Relaxed surfaces of Li2TlBr5 (Cm)

Miller indices refer to the conventional cell with roughly a = 12.4 Å, b = 8.4 Å, c = 6.7 Å, beta = 122.1°. A slab's termination, or an adsorbate's site, needn't be the most stable one. Unless it was free, the lattice is the bulk crystal's, which may come from another functional.

A (11-1) slab (15 Br, 6 Li and 3 Tl atoms), relaxed in r2SCAN+rVV10 with the first 8 atoms held:
24
Lattice="7.2834 0 0 -0.1888 7.3614 0 0 0 28.8106" pbc="T T F"
Br 5.068 4.422 12.288
Li 5.513 1.876 12.462
Br 7.091 0.132 13.325
Br 3.428 0.95 13.682
Tl 4.589 6.154 14.268
Br 2.342 4.651 15.003
Li 0.743 6.634 15.393
Br 5.857 5.789 16.522
Br 0.721 2.007 7.324
Br 5.207 5.197 8.556
Li 6.971 0.054 8.741
Br 1.561 5.898 8.945
Tl -0.049 3.615 9.233
Br 5.323 1.601 9.968
Li 3.299 4.587 10.358
Br 1.448 3.03 11.315
Br 2.255 7.233 17.396
Li 2.532 4.72 17.587
Br 4.223 2.969 18.155
Br 0.648 3.777 19.097
Tl 2.165 1.581 19.491
Li 5.78 2.205 19.989
Br 0.035 0.271 20.404
Br 3.82 1.355 21.499

A (11-1) slab (15 Br, 6 Li and 3 Tl atoms), relaxed in r2SCAN+rVV10 with the first 8 atoms held:
24
Lattice="7.2834 0 0 -0.1888 7.3614 0 0 0 28.8022" pbc="T T F"
Br 7.091 0.132 12.288
Br 3.428 0.95 12.645
Tl 4.589 6.154 13.231
Br 2.342 4.651 13.966
Li 0.743 6.634 14.357
Br 5.857 5.789 15.485
Br 2.285 7.263 16.34
Li 2.731 4.718 16.514
Br 1.723 2.66 6.756
Br 5.299 4.999 7.427
Tl 7.121 3.434 8.388
Li 3.485 3.423 8.609
Br 5.366 1.521 9.037
Br 1.512 4.02 10.274
Br 5.041 4.399 11.258
Li 5.501 1.946 11.653
Br 4.24 3.004 17.588
Br 0.592 3.799 17.586
Tl 1.895 1.65 18.293
Br 6.945 0.224 19.055
Li 5.403 2.268 19.764
Br 3.065 1.036 20.605
Li 0.571 1.044 21.324
Br 6.69 3.067 21.616

A (100) slab (15 Br, 6 Li and 3 Tl atoms), relaxed in r2SCAN+rVV10 with the first 8 atoms held:
24
Lattice="6.458 0 0 0 8.2655 0 0 0 27.8778" pbc="T T F"
Br 1.424 1.826 12.311
Br 1.424 6.439 12.311
Tl 0.354 4.133 12.909
Br 4.284 4.133 13.779
Li 3.109 2.381 15.282
Li 3.109 5.885 15.282
Br 2.342 0 15.43
Br 1.24 4.133 15.567
Br 4.171 2.263 7.384
Br 4.171 6.002 7.384
Tl 3.588 0 8.32
Br 0.911 0 8.594
Li 6.381 1.744 10.223
Li 6.381 6.521 10.223
Br 5.658 4.133 10.319
Br 4.518 0 10.856
Br 4.647 2.279 17.381
Br 4.647 5.986 17.381
Tl 3.453 0 18.025
Br 1.054 0 19.045
Li 6.039 2.093 19.653
Li 6.039 6.172 19.653
Br 0.77 4.133 19.925
Br 4.553 0 20.546

A (110) slab (20 Br, 8 Li and 4 Tl atoms), relaxed in r2SCAN+rVV10 with the first 12 atoms held:
32
Lattice="7.2834 0 0 1.7191 11.6559 0 0 0 27.2545" pbc="T T F"
Tl 4.413 1.714 11.956
Tl 1.631 7.542 11.956
Li 0.976 0.498 12.086
Li 5.478 6.326 12.086
Br 3.935 4.287 12.503
Br 8.436 10.115 12.503
Br 7.647 5.752 13.374
Br 4.865 11.58 13.374
Br 6.66 1.806 13.627
Br 3.878 7.633 13.627
Li 3.489 5.376 14.811
Li 7.99 11.204 14.811
Br 7.012 10.221 7.287
Li 8.047 8.551 8.583
Li 4.288 0.142 8.73
Br 2.927 7.556 9.687
Br 6.095 1.452 9.956
Br 2.395 1.34 10.055
Br 6.541 7.679 10.367
Br 5.611 4.712 16.047
Br 2.574 9.974 16.171
Br 4.774 0.069 16.861
Br 1.949 5.661 16.866
Br 0.784 2.175 17.637
Tl 4.214 5.392 18.142
Li 3.196 1.522 18.336
Tl 1.903 11.384 18.283
Li 5.736 9.884 18.481
Br 4.899 7.539 19.384
Br 4.234 3.349 19.744
Br 4.174 11.284 19.87
Br 7.815 9.995 19.974

A (31-1) slab (15 Br, 6 Li and 3 Tl atoms), relaxed in r2SCAN+rVV10 with the first 12 atoms held:
24
Lattice="7.3638 0 0 -1.727 10.3461 0 0 0 24.8475" pbc="T T F"
Br 1.864 3.157 10.411
Li 1.921 5.734 10.486
Br 4.477 5.494 10.828
Br -1.54 9.807 10.781
Tl -1.143 7.363 11.612
Li 3.888 3.262 12.004
Br 4.775 1.03 12.715
Br 1.049 6.554 12.779
Br 4.776 7.675 13.991
Li 4.833 10.251 14.067
Br 3.099 3.978 14.362
Br 0.025 10.011 14.409
Br 2.94 4.943 6.888
Br 2.189 0.696 7.107
Tl 3.367 2.805 8.156
Li 0.082 9.424 8.915
Br 5.649 2.13 9.045
Br 0.259 6.962 9.112
Li -0.265 7.554 15.168
Tl 3.543 1.469 15.299
Br 5.802 0.715 16.341
Li 1.706 4.33 16.544
Br 0.338 6.178 16.95
Br 2.157 2.073 17.482

A (001) slab (30 Br, 12 Li and 6 Tl atoms), relaxed in r2SCAN+rVV10 with the first 18 atoms held:
48
Lattice="7.2834 0 0 -2.0967 13.6121 0 0 0 30.9108" pbc="T T F"
Br 0.378 5.279 12.704
Br 2.971 12.085 12.704
Br 4.936 3.401 14.677
Br 0.246 10.207 14.677
Tl -0.101 4.95 15.313
Tl 2.493 11.756 15.313
Br 2.212 6.543 15.688
Br 4.806 13.349 15.688
Li 5.325 1.541 16.42
Li 3.336 4.427 16.42
Li 0.634 8.347 16.42
Li -1.354 11.233 16.42
Br 3.239 0.014 16.538
Br 1.167 3.022 16.538
Br 5.832 6.82 16.538
Br 3.76 9.828 16.538
Br 4.879 3.362 18.207
Br 0.189 10.168 18.207
Br 0.535 0.698 6.93
Br 3.001 12.376 9.097
Br 0.793 5.558 9.18
Tl 0.137 0.405 9.399
Br 4.51 8.516 9.614
Br 2.501 1.878 10.181
Tl 2.507 7.009 10.615
Li 4.147 10.866 10.692
Br -0.823 11.973 10.76
Li -1.012 6.86 10.852
Li 1.487 13.326 10.89
Br 6.102 2.004 11.026
Li 0.823 3.483 10.959
Br 0.816 8.811 11.312
Br 4.183 5.452 11.765
Br 4.859 7.863 20.057
Br 2.609 1.137 20.24
Tl 4.78 2.68 20.833
Tl -0.321 9.578 20.787
Br 0.035 3.934 20.91
Li 6.003 5.973 21.37
Br 1.83 11.166 21.383
Br 1.102 7.482 21.575
Li 3.354 9.193 21.616
Br 6.001 0.608 21.93
Br 3.801 4.742 22.103
Li 1.032 1.926 22.201
Li 1.374 13.475 22.396
Br 5.339 10.684 22.492
Br 2.322 1.119 24.024

A (40-1) slab (20 Br, 8 Li and 4 Tl atoms), relaxed in r2SCAN+rVV10 with the first 16 atoms held:
32
Lattice="8.2655 0 0 -4.1328 11.0334 0 0 0 24.1622" pbc="T T F"
Br 0 7.439 10.192
Br 0 3.913 10.366
Br 1.826 0.274 10.557
Br 6.439 0.274 10.557
Tl 0 10.083 10.591
Br 4.133 4.953 10.755
Li -1.752 5.702 10.979
Li 1.752 5.702 10.979
Br 4.133 2.129 13.183
Br 0 9.636 13.357
Br -1.826 5.997 13.549
Br 1.826 5.997 13.549
Tl 4.133 4.773 13.583
Br 4.133 10.676 13.746
Li 2.381 0.392 13.971
Li 5.885 0.392 13.971
Br 0 1.439 7.009
Br 2.244 5.132 7.282
Br 6.022 5.132 7.282
Tl 0 4.031 7.609
Br 0 10.306 7.769
Br 4.133 8.787 7.997
Li -2.521 10.56 7.999
Li 2.521 10.56 7.999
Li -2.099 6.437 16.176
Li 2.099 6.437 16.176
Br 4.133 4.681 16.328
Tl 4.133 10.614 16.413
Br 2.259 0.782 16.653
Br 6.007 0.782 16.653
Br 0 7.041 17.089
Br 4.133 8.107 17.08

A (010) slab (30 Br, 12 Li and 6 Tl atoms), relaxed in r2SCAN+rVV10 with the first 20 atoms held:
48
Lattice="11.9946 0 0 5.2372 11.0072 0 0 0 27.4268" pbc="T T F"
Br 5.181 5.406 11.407
Br 13.796 10.909 11.407
Br 11.178 5.406 11.887
Br 7.799 10.909 11.887
Li 11.973 0.02 11.961
Li 8.594 5.524 11.961
Br 5.7 0.752 13.713
Tl 8.509 1.126 13.713
Br 11.238 1.762 13.713
Br 7.928 3.736 13.713
Br 14.316 6.255 13.713
Tl 5.13 6.63 13.713
Br 7.859 7.266 13.713
Br 4.549 9.24 13.713
Li 11.973 0.02 15.466
Br 11.178 5.406 15.54
Li 8.594 5.524 15.466
Br 7.799 10.909 15.54
Br 5.181 5.406 16.02
Br 13.796 10.909 16.02
Br 14.218 10.554 7.544
Br 7.155 10.75 7.557
Br 10.728 5.287 7.683
Li 11.271 0.075 7.956
Li 12.27 10.801 8.895
Br 2.381 3.915 9.297
Tl 2.424 1.314 9.581
Tl 11.761 6.571 9.579
Br 5.243 1.517 9.664
Br 10.5 8.938 9.659
Br 14.193 7.381 9.869
Br 11.628 1.459 9.982
Li 2.639 5.366 11.379
Li 10.429 10.777 11.512
Li 13.808 5.273 15.915
Li 11.255 10.87 16.048
Br 8.249 6.963 17.445
Br 5.577 1.877 17.558
Tl 3.145 1.067 17.848
Br 1.884 3.435 17.768
Tl 11.04 6.818 17.846
Br 13.859 7.02 17.763
Br 10.997 9.419 18.13
Li 3.654 5.297 18.532
Li 7.892 5.578 19.471
Br 7.349 10.79 19.744
Br 5.602 5.05 19.883
Br 10.533 5.246 19.87
